Relaxed structures: Fd-3m NdPt2(100) on Cmcm YSi(001)

4 cells of NdPt2(100) on 5 of YSi(001), with [01-1] along [010]; the film is strained by −2.3% and −3.8% in the plane and +4.1% along its normal. The learned potential PET-MAD placed the film on the substrate, for up to three pairs of terminations. DFT then relaxed up to 6 Å on each side of the interface, with the rest of the substrate held and the rest of the film rigid, and the same atoms of each slab alone.

The interface (24 Nd, 48 Pt, 30 Si and 30 Y atoms), relaxed in r2SCAN+rVV10:
132
Lattice="0 10.5256 0 -10.6905 5.2628 0 0 0 35.84" pbc="T T F"
Y -6.415 3.858 6.548
Y -2.139 3.858 6.548
Si -8.556 5.894 6.523
Si -4.279 5.894 6.523
Si -0.003 5.894 6.523
Y -8.553 9.121 6.548
Y -4.277 9.121 6.548
Y -0.001 9.121 6.548
Si -6.418 11.157 6.523
Si -2.141 11.157 6.523
Y 0.001 1.488 8.445
Y -6.413 6.751 8.445
Y -2.137 6.751 8.445
Y -8.552 12.013 8.445
Y -4.275 12.013 8.445
Si -8.552 4.475 8.455
Si -4.276 4.475 8.455
Si 0.001 4.475 8.455
Si -6.414 9.738 8.455
Si -2.138 9.738 8.455
Y -6.415 3.77 10.378
Y -2.138 3.77 10.378
Si -8.553 6.028 10.396
Si -4.277 6.028 10.396
Si 0 6.028 10.396
Y -8.553 9.033 10.378
Y -4.276 9.033 10.378
Y 0 9.033 10.378
Si -6.415 11.291 10.396
Si -2.139 11.291 10.396
Si 0 4.395 12.229
Y 0 1.424 12.322
Si -8.534 4.437 12.332
Si -4.292 4.431 12.316
Y -6.395 6.713 12.329
Y -2.151 6.705 12.294
Si -6.399 9.691 12.315
Si -2.16 9.699 12.334
Y -8.537 11.969 12.292
Y -4.294 11.975 12.331
Si -0.001 5.901 14.133
Y -2.15 3.697 14.2
Y -8.544 8.96 14.196
Si -8.499 5.983 14.255
Si -4.24 6.026 14.282
Y -0.002 9.053 14.262
Si -2.193 11.247 14.254
Si -6.452 11.29 14.284
Y -6.385 3.794 14.355
Y -4.309 9.057 14.357
Y -1.957 6.744 16.022
Y -8.734 12.006 16.021
Si 0.001 4.408 16.057
Si -8.625 4.532 16.21
Si -2.07 9.795 16.209
Y -0.002 1.534 16.348
Si -4.163 4.627 16.28
Si -6.531 9.886 16.279
Y -6.325 6.863 16.372
Y -4.369 12.128 16.362
Pt -2.154 3.461 17.112
Pt -8.542 8.726 17.111
Pt -8.289 5.999 18.097
Pt -2.829 8.5 18.116
Pt -2.416 11.267 18.093
Pt -7.878 13.76 18.117
Pt -2.985 5.799 18.289
Pt -7.724 11.058 18.296
Nd -0.005 9.355 18.486
Nd -0.004 4.701 18.94
Nd -5.419 4.473 18.987
Nd -5.281 9.744 18.985
Pt -6.717 7.17 20.005
Pt -3.985 12.431 20.014
Pt -1.33 2.143 20.052
Pt -1.375 7.18 20.081
Pt -9.372 7.408 20.052
Pt -9.328 12.443 20.093
Pt -4.038 7.27 20.222
Pt -6.665 12.538 20.222
Nd -8.144 4.651 20.975
Nd -2.555 9.912 20.973
Nd -2.672 4.571 21.066
Nd -8.028 9.835 21.071
Pt -0.005 0.732 22.026
Pt -0.008 8.614 21.995
Pt -5.278 3.342 22.057
Pt -0.007 3.355 22.08
Pt -5.402 5.968 22.101
Pt -0.012 5.984 22.115
Pt -5.429 8.605 22.054
Pt -5.307 11.229 22.102
Nd -2.674 1.989 23.084
Nd -8.027 7.253 23.083
Nd -2.69 7.28 23.054
Nd -8.012 12.542 23.057
Pt -9.354 4.637 24.037
Pt -6.684 4.636 24.046
Pt -4.009 4.638 24.037
Pt -1.339 4.636 24.046
Pt -9.354 9.9 24.037
Pt -6.684 9.899 24.046
Pt -4.009 9.9 24.037
Pt -1.339 9.899 24.046
Nd -0.005 2.006 25.037
Nd -5.35 7.269 25.037
Nd -0.005 7.269 25.037
Nd -5.35 12.532 25.037
Pt -2.684 3.322 26.099
Pt -8.024 5.946 26.106
Pt -2.679 5.946 26.106
Pt -8.03 8.585 26.099
Pt -2.684 8.585 26.099
Pt -8.024 11.209 26.106
Pt -2.679 11.209 26.106
Pt -8.03 13.848 26.099
Nd -5.355 4.638 27.09
Nd -0.01 4.638 27.09
Nd -5.355 9.9 27.09
Nd -0.01 9.9 27.09
Pt -4.046 1.999 28.111
Pt -1.311 2.011 28.104
Pt -9.391 7.262 28.111
Pt -6.656 7.274 28.104
Pt -4.046 7.262 28.111
Pt -1.311 7.273 28.104
Pt -9.391 12.525 28.111
Pt -6.656 12.536 28.104
Nd -8.029 4.641 29.129
Nd -2.684 4.641 29.129
Nd -8.029 9.904 29.129
Nd -2.684 9.904 29.129

The strained slab of Fd-3m NdPt2(100) alone (24 Nd and 48 Pt atoms), relaxed in r2SCAN+rVV10:
72
Lattice="0 10.5256 0 -10.6905 5.2628 0 0 0 25.6" pbc="T T F"
Pt -2.69 3.284 7.447
Pt -8.03 5.879 7.442
Pt -2.678 5.878 7.443
Pt -8.029 8.547 7.447
Pt -2.69 8.547 7.447
Pt -8.03 11.142 7.442
Pt -2.677 11.141 7.443
Pt -8.029 13.81 7.447
Nd -5.357 4.587 7.872
Nd -0.011 4.577 7.872
Nd -0.011 9.839 7.871
Nd -5.357 9.85 7.872
Pt -1.345 1.945 9.348
Pt -6.69 7.213 9.348
Pt -4.02 7.211 9.35
Pt -1.345 7.208 9.348
Pt -9.365 12.468 9.35
Pt -6.69 12.476 9.348
Pt -4.02 12.473 9.35
Pt -9.365 7.205 9.35
Nd -8.028 4.577 10.205
Nd -2.683 4.577 10.204
Nd -8.028 9.84 10.205
Nd -2.683 9.84 10.204
Pt -0.011 0.641 11.303
Pt -5.357 3.24 11.312
Pt -0.012 3.259 11.294
Pt -5.356 5.885 11.285
Pt -0.011 5.904 11.303
Pt -5.357 8.503 11.312
Pt -0.011 8.522 11.294
Pt -5.356 11.148 11.285
Nd -2.682 1.945 12.304
Nd -8.027 7.207 12.305
Nd -2.682 7.207 12.304
Nd -8.027 12.47 12.305
Pt -6.688 4.577 13.273
Pt -4.013 4.578 13.263
Pt -1.343 4.577 13.273
Pt -9.359 9.841 13.263
Pt -6.688 9.839 13.273
Pt -4.013 9.841 13.263
Pt -1.343 9.839 13.273
Pt -9.359 15.104 13.263
Nd -0.009 1.947 14.264
Nd -5.354 7.21 14.264
Nd -0.009 7.21 14.264
Nd -5.354 12.473 14.264
Pt -2.689 3.263 15.326
Pt -8.028 5.886 15.332
Pt -2.683 5.886 15.332
Pt -8.034 8.525 15.326
Pt -2.689 8.525 15.326
Pt -8.028 11.149 15.332
Pt -2.683 11.149 15.332
Pt -8.034 13.788 15.326
Nd -5.359 4.578 16.317
Nd -0.014 4.578 16.317
Nd -5.359 9.841 16.317
Nd -0.014 9.841 16.317
Pt -1.315 1.951 17.331
Pt -9.395 7.203 17.337
Pt -6.661 7.214 17.331
Pt -4.05 7.203 17.337
Pt -1.315 7.214 17.331
Pt -9.395 12.466 17.337
Pt -6.661 12.477 17.331
Pt -4.05 12.466 17.337
Nd -8.034 4.582 18.356
Nd -2.688 4.582 18.356
Nd -8.034 9.845 18.356
Nd -2.688 9.845 18.356

The interface (24 Nd, 48 Pt, 30 Si and 30 Y atoms), relaxed in r2SCAN+rVV10:
132
Lattice="0 10.5256 0 -10.6905 5.2628 0 0 0 38.4" pbc="T T F"
Y -6.415 3.858 7.542
Y -2.139 3.858 7.542
Si -8.556 5.894 7.517
Si -4.279 5.894 7.517
Si -0.003 5.894 7.517
Y -8.553 9.121 7.542
Y -4.277 9.121 7.542
Y -0.001 9.121 7.542
Si -6.418 11.157 7.517
Si -2.141 11.157 7.517
Y 0.001 1.488 9.439
Si -8.552 4.475 9.449
Si -4.276 4.475 9.449
Si 0.001 4.475 9.449
Y -6.413 6.751 9.439
Y -2.137 6.751 9.439
Si -6.414 9.738 9.449
Si -2.138 9.738 9.449
Y -8.552 12.013 9.439
Y -4.275 12.013 9.439
Y -6.415 3.77 11.372
Y -2.138 3.77 11.372
Si -8.553 6.028 11.39
Si -4.277 6.028 11.39
Si 0 6.028 11.39
Y -8.553 9.033 11.372
Y -4.276 9.033 11.372
Y 0 9.033 11.372
Si -6.415 11.291 11.39
Si -2.139 11.291 11.39
Si -8.55 4.438 13.302
Si -4.281 4.42 13.29
Y -10.689 6.714 13.307
Y -6.409 6.71 13.311
Y -2.142 6.702 13.309
Si -10.689 9.696 13.303
Si -6.416 9.707 13.309
Si -2.147 9.697 13.29
Y -8.553 11.971 13.309
Y -4.282 11.98 13.298
Si -4.298 5.928 15.231
Si -8.552 5.999 15.227
Si -0.007 5.96 15.233
Y -4.287 9.018 15.24
Y -0.013 9.017 15.219
Si -2.151 11.297 15.214
Y -6.416 3.736 15.256
Y -2.149 3.723 15.255
Y -8.548 9.018 15.262
Si -6.409 11.247 15.257
Si -8.545 4.507 17.145
Si -2.17 9.808 17.064
Si -4.285 4.413 17.158
Si -0.022 4.476 17.171
Y -2.22 6.705 17.207
Si -6.417 9.77 17.176
Y -0.023 1.496 17.26
Y -6.405 6.731 17.297
Y -8.548 11.953 17.264
Y -4.2 11.87 17.447
Pt -4.273 5.986 18.978
Pt -0.084 6.088 18.973
Nd -0.162 9.059 18.975
Pt -8.695 5.991 19.129
Pt -6.293 11.235 19.133
Nd -6.519 3.738 19.32
Nd -8.425 8.998 19.363
Nd -2.17 3.689 19.581
Pt -10.415 7.452 20.808
Pt -4.605 12.721 20.828
Pt -4.948 7.512 21.006
Pt -4.984 10.132 21.209
Pt -10.023 12.722 21.16
Pt -4.638 4.857 21.316
Pt -10.392 10.093 21.255
Pt -10.004 15.436 21.351
Nd -2.176 6.628 21.482
Nd -2.178 11.211 21.731
Nd -7.411 6.189 21.914
Nd -7.518 11.417 21.93
Pt -6.159 3.376 23.032
Pt -8.861 8.658 23.029
Pt -3.47 3.28 23.09
Pt -0.864 3.286 23.06
Pt -6.185 8.664 23.116
Pt -3.518 8.721 23.081
Pt -0.815 8.726 23.105
Pt -8.826 13.928 23.198
Nd -4.725 6.039 24.018
Nd -10.278 11.28 24.007
Nd -4.812 11.316 24.036
Nd -10.187 6.081 24.079
Pt -2.148 2.082 25.046
Pt -7.494 4.713 25.048
Pt -2.149 4.713 25.048
Pt -7.493 7.345 25.046
Pt -2.148 7.345 25.046
Pt -7.494 9.976 25.048
Pt -2.149 9.976 25.048
Pt -7.493 12.607 25.046
Nd -4.814 3.396 26.105
Nd -10.159 8.659 26.105
Nd -4.814 8.659 26.105
Nd -10.159 13.921 26.105
Pt -0.782 0.771 27.066
Pt -8.79 6.026 27.1
Pt -6.127 6.034 27.066
Pt -3.445 6.026 27.1
Pt -0.782 6.034 27.066
Pt -8.79 11.289 27.1
Pt -6.127 11.297 27.066
Pt -3.445 11.289 27.1
Nd -2.164 3.398 28.184
Nd -7.51 8.661 28.184
Nd -2.164 8.661 28.184
Nd -7.51 13.924 28.184
Pt -4.776 4.699 29.095
Pt -10.095 7.344 29.114
Pt -4.75 7.344 29.114
Pt -10.121 9.962 29.095
Pt -4.776 9.962 29.095
Pt -10.095 12.607 29.114
Pt -4.75 12.607 29.114
Pt -10.121 15.225 29.095
Nd -7.851 6.027 30.558
Nd -2.506 6.027 30.558
Nd -7.851 11.289 30.558
Nd -2.506 11.289 30.558
Pt -6.467 3.384 30.774
Pt -1.122 3.384 30.774
Pt -6.467 8.646 30.774
Pt -1.122 8.646 30.774

The strained slab of Fd-3m NdPt2(100) alone (24 Nd and 48 Pt atoms), relaxed in r2SCAN+rVV10:
72
Lattice="0 10.5256 0 -10.6905 5.2628 0 0 0 25.6" pbc="T T F"
Nd -5.941 4.234 6.96
Nd -9.143 13.014 6.952
Pt -3.547 5.935 7.282
Pt -0.854 6.053 7.297
Pt -8.512 5.469 7.422
Pt -6.576 11.774 7.427
Nd -7.544 8.627 7.878
Nd -2.076 3.74 8.409
Nd -2.317 8.236 8.423
Pt -5.152 7.37 9.029
Pt -9.944 9.89 9.03
Pt -10.092 7.182 9.139
Pt -4.996 10.076 9.142
Pt -4.655 12.687 9.082
Pt -10.437 15.1 9.08
Pt -4.784 4.828 9.398
Pt -10.283 12.437 9.394
Nd -7.524 5.769 10.022
Nd -7.557 11.481 10.029
Nd -2.196 11.256 10.094
Pt -0.819 3.291 11.14
Pt -8.835 8.603 11.112
Pt -6.226 8.652 11.136
Pt -3.558 8.706 11.134
Pt -3.485 3.32 11.212
Pt -6.144 3.363 11.225
Pt -0.894 8.674 11.219
Pt -8.928 13.895 11.224
Nd -4.65 6.078 12.003
Nd -10.437 11.181 11.999
Nd -10.181 6.014 12.127
Nd -4.897 11.246 12.132
Pt -2.196 2.052 13.136
Pt -7.542 4.683 13.137
Pt -2.196 4.683 13.137
Pt -7.541 7.315 13.136
Pt -2.196 7.315 13.136
Pt -7.542 9.946 13.137
Pt -2.196 9.946 13.137
Pt -7.541 12.578 13.136
Nd -4.862 3.366 14.195
Nd -10.207 8.629 14.195
Nd -4.862 8.629 14.195
Nd -10.207 13.892 14.195
Pt -0.829 0.741 15.155
Pt -8.838 5.997 15.19
Pt -6.174 6.004 15.155
Pt -3.492 5.997 15.19
Pt -0.829 6.004 15.155
Pt -8.838 11.259 15.19
Pt -6.174 11.267 15.155
Pt -3.492 11.259 15.19
Nd -2.212 3.368 16.273
Nd -7.557 8.631 16.273
Nd -2.212 8.631 16.273
Nd -7.557 13.894 16.273
Pt -4.824 4.67 17.185
Pt -10.143 7.315 17.203
Pt -4.798 7.315 17.203
Pt -10.169 9.932 17.185
Pt -4.824 9.932 17.185
Pt -10.143 12.577 17.203
Pt -4.798 12.577 17.203
Pt -10.169 15.195 17.185
Nd -7.899 5.997 18.648
Nd -2.553 5.997 18.648
Nd -7.899 11.26 18.648
Nd -2.553 11.26 18.648
Pt -6.515 3.354 18.863
Pt -1.169 3.354 18.863
Pt -6.515 8.617 18.863
Pt -1.169 8.617 18.863
